Relaxed structures from a DFT study of S substituting for Si at the metastable form of the coincidence interface of tetragonal MoSi2(110) with O-terminated α-quartz SiO2(0001)

They can include metastable forms and reference structures, such as a clean host or a free molecule. Learned potentials proposed many of the starting structures, and made any amorphous part.

A slab (Mo47O84SSi128, net moment 3.6 μB), relaxed in r2SCAN with the first 48 atoms held:
260
Lattice="13.5521 0 0 6.7438 11.755 0 0 0 35.91" pbc="T T F"
Si 11.629 4.915 14.984
Si 16.412 6.561 15.229
Si 6.897 3.696 15.343
Si 12.889 10.057 15.307
Si 10.749 0.169 15.443
Si 2.037 1.526 15.464
O 11.441 3.391 15.498
Si 7.869 8.209 15.552
O 16.243 5.187 16.089
O 13.506 8.804 16.125
O 2.252 0.127 16.235
O 16.265 7.817 16.206
O 7.321 2.45 16.288
O 6.627 4.956 16.338
O 11.479 5.898 16.261
O 17.121 10.687 16.451
O 12.354 11.065 16.483
O 11.217 1.247 16.599
O 8.364 7.029 16.608
O 7.086 9.258 16.568
O 1.825 2.641 16.655
Si 11.406 2.902 17.094
Si 16.162 5.183 17.779
Si 13.852 8.949 17.808
Si 11.579 5.293 17.901
Si 15.999 10.393 17.863
Si 7.041 2.45 17.971
Si 7.023 5.032 18.02
Si 9.335 6.453 18.048
Si 6.999 10.368 17.986
Si 11.564 10.442 18.001
Si 2.583 2.683 18.193
Mo 13.804 3.891 18.23
Mo 16.165 7.792 18.203
Mo 9.335 11.605 18.162
Mo 18.325 11.553 18.248
Mo 4.813 3.811 18.348
Mo 9.316 3.824 18.268
Si 13.864 6.447 18.31
Mo 7.016 7.773 18.266
Mo 11.55 7.816 18.341
Mo 13.792 11.643 18.301
Si 9.194 1.23 18.445
Si 4.851 1.255 18.372
Si 4.839 6.353 18.38
Si 9.421 9.106 18.389
Si 18.327 9.046 18.489
Si 13.203 1.589 18.633
O 3.879 2.502 6.5
O 10.236 9.24 6.722
O 4.843 1.266 6.786
O 8.737 5.082 6.78
O 5.328 7.556 6.795
O 12.908 1.068 6.86
O 15.032 11.207 6.994
O 15.058 5.229 7.105
O 7.734 10.998 7.833
Si 4.482 2.304 7.989
O 8.229 6.042 7.976
O 17.541 9.393 7.969
Si 13.52 0.514 8.241
Si 9.96 9.834 8.201
O 15.643 4.262 8.255
Si 9.051 4.682 8.315
Si 5.043 8.124 8.28
O 9.097 11.274 8.27
O 16.185 9.052 8.383
Si 15.354 10.525 8.403
O 5.635 3.257 8.567
Si 14.589 5.443 8.643
O 10.537 4.727 8.889
O 6.376 8.699 8.983
O 9.104 8.717 9.006
O 11.324 10.267 8.962
O 12.277 0.011 9.15
O 14.403 1.55 9.117
O 8.249 3.502 9.057
O 13.101 5.118 9.102
O 3.601 1.775 9.211
O 14.002 10.102 9.203
O 4.311 7.111 9.308
O 16.296 11.527 9.266
O 15.155 6.668 9.515
Si 6.761 3.431 9.705
Si 7.73 8.614 9.849
Si 11.731 4.974 9.938
Si 2.191 1.686 9.992
Si 12.584 10.153 9.962
Si 17.695 11.651 10.052
Si 16.591 6.888 10.26
O 6.503 4.806 10.513
O 7.72 7.202 10.636
O 6.72 2.168 10.702
O 2.067 3.097 10.775
O 11.421 6.327 10.767
O 12.419 8.804 10.837
O 10.793 1.246 10.93
O 11.858 3.711 10.938
O 7.771 9.831 10.926
O 3.319 5.496 11.048
O 17.889 10.363 11.03
O 12.562 11.43 10.966
O 2.283 0.476 11.072
O 16.436 8.121 11.305
Si 7.165 5.938 11.452
Si 6.373 0.98 11.725
Si 11.92 7.547 11.701
Si 11.226 2.506 11.812
Si 2.561 4.264 11.755
Si 8.365 10.994 11.862
Si 17.179 9.345 12.06
O 8.471 5.301 12.176
O 14.73 4.82 12.385
O 7.759 0.609 12.499
O 6.013 6.393 12.491
O 9.906 3.074 12.573
O 13.174 7.027 12.584
O 10.681 8.019 12.653
O 7.102 11.537 12.721
O 5.232 1.496 12.764
O 3.613 3.663 12.819
O 9.527 10.41 12.842
O 12.352 1.993 12.866
O 16.079 10.19 12.909
O 18.321 8.713 13.036
Si 9.234 4.381 13.247
Si 14.055 5.916 13.348
Si 5.428 7.36 13.64
Si 15.215 11.387 13.56
Si 13.136 0.828 13.657
Si 4.443 2.582 13.665
Si 10.251 9.218 13.651
O 10.439 5.234 13.931
O 15.244 6.666 14.123
O 13.086 5.095 14.348
O 8.138 3.957 14.356
O 11.606 9.699 14.395
O 9.471 0.506 14.527
O 4.319 6.571 14.508
O 14.038 10.761 14.459
O 18.806 11.71 14.535
O 14.227 1.551 14.611
O 3.372 1.828 14.618
O 5.531 3.379 14.558
O 6.722 7.722 14.559
O 9.174 8.721 14.78
Mo 1.441 1.855 20.425
Si 8.218 3.176 20.433
Si 12.689 3.278 20.449
Si 10.449 4.475 20.378
Si 14.952 4.501 20.421
Si 14.996 7.119 20.443
Si 12.706 8.431 20.436
Si 8.193 11.011 20.418
Si 12.711 10.993 20.423
Si 17.191 11.009 20.413
Si 3.673 0.537 20.473
Si 8.175 0.525 20.536
Mo 10.476 1.847 20.526
Mo 5.932 1.859 20.546
Si 3.692 3.199 20.49
Si 5.945 4.451 20.456
Mo 3.68 5.803 20.536
Mo 8.199 5.798 20.475
Mo 12.715 5.814 20.492
Si 5.955 7.089 20.5
Si 10.464 7.106 20.465
Si 8.157 8.385 20.46
Si 17.176 8.395 20.545
Mo 5.94 9.706 20.545
Mo 14.969 9.704 20.538
Si 12.711 0.452 20.6
Mo 10.428 9.721 20.555
Si 4.827 1.215 22.725
Si 9.361 1.226 22.723
Si 13.863 1.237 22.743
Si 2.539 2.524 22.716
Mo 13.843 3.821 22.727
Si 7.081 5.138 22.714
Si 11.589 5.147 22.729
Si 16.098 5.14 22.742
Si 4.792 6.429 22.728
Si 9.304 6.426 22.696
Si 13.824 6.449 22.709
Mo 11.58 7.753 22.742
Si 9.318 9.057 22.729
Si 13.844 9.063 22.721
Si 18.364 9.056 22.745
Si 16.077 10.35 22.735
Si 7.072 2.52 22.754
Si 11.586 2.529 22.766
Mo 4.811 3.822 22.755
Mo 9.341 3.817 22.753
Mo 7.058 7.743 22.765
Mo 16.095 7.743 22.768
Si 7.057 10.345 22.769
Si 11.577 10.36 22.762
Mo 9.289 11.686 22.757
Mo 13.826 11.671 22.779
Mo 18.339 11.675 22.781
Si 10.455 7.115 24.927
Si 3.672 0.541 24.986
Si 12.698 0.538 25.019
Si 8.184 0.562 24.974
Mo 1.419 1.884 24.995
Mo 5.938 1.868 25.019
Si 3.682 3.18 25.03
Si 8.209 3.194 25.004
Si 5.906 4.464 24.994
Si 10.452 4.496 25.026
Si 14.961 4.498 24.982
Mo 3.669 5.779 24.981
Mo 8.192 5.783 24.997
Mo 12.703 5.804 24.983
Si 5.943 7.08 25.021
Si 14.969 7.132 25.01
Si 8.179 8.375 25.028
Si 12.733 8.426 25.048
Si 17.238 8.401 24.988
Mo 5.931 9.694 25.007
Mo 10.429 9.702 24.978
Mo 14.97 9.712 24.997
Si 8.174 10.997 25.034
Si 17.216 10.995 25.037
Mo 10.457 1.878 25.129
Si 12.68 3.196 25.097
Si 12.711 10.993 25.062
Si 13.797 1.357 27.125
Si 2.595 2.332 27.24
Si 7.026 2.666 27.215
Mo 4.767 3.777 27.236
Mo 9.351 3.888 27.212
Mo 13.888 3.915 27.199
Si 6.977 5.094 27.205
Si 4.772 6.428 27.249
Si 9.406 6.476 27.174
Mo 7.081 7.632 27.227
Mo 11.58 7.786 27.19
Mo 16.128 7.778 27.167
Mo 9.237 11.602 27.199
Mo 13.8 11.688 27.235
Mo 18.342 11.684 27.211
Si 4.758 1.138 27.257
Si 11.63 5.182 27.303
Si 16.146 5.301 27.264
Si 13.898 6.479 27.285
Si 9.352 9.037 27.28
Si 18.394 9.001 27.283
Si 7.033 10.119 27.297
Si 16.088 10.324 27.253
Si 11.505 10.372 27.274
S 9.643 1.413 27.458
Mo 13.807 9.146 27.612
Mo 11.706 2.632 27.71
Si 2.458 3.785 28.974
Si 8.21 5.804 29.042
Si 7.087 11.739 28.956
Si 6.093 1.727 29.1
Si 12.748 7.292 29.325
Si 14.987 7.749 29.385
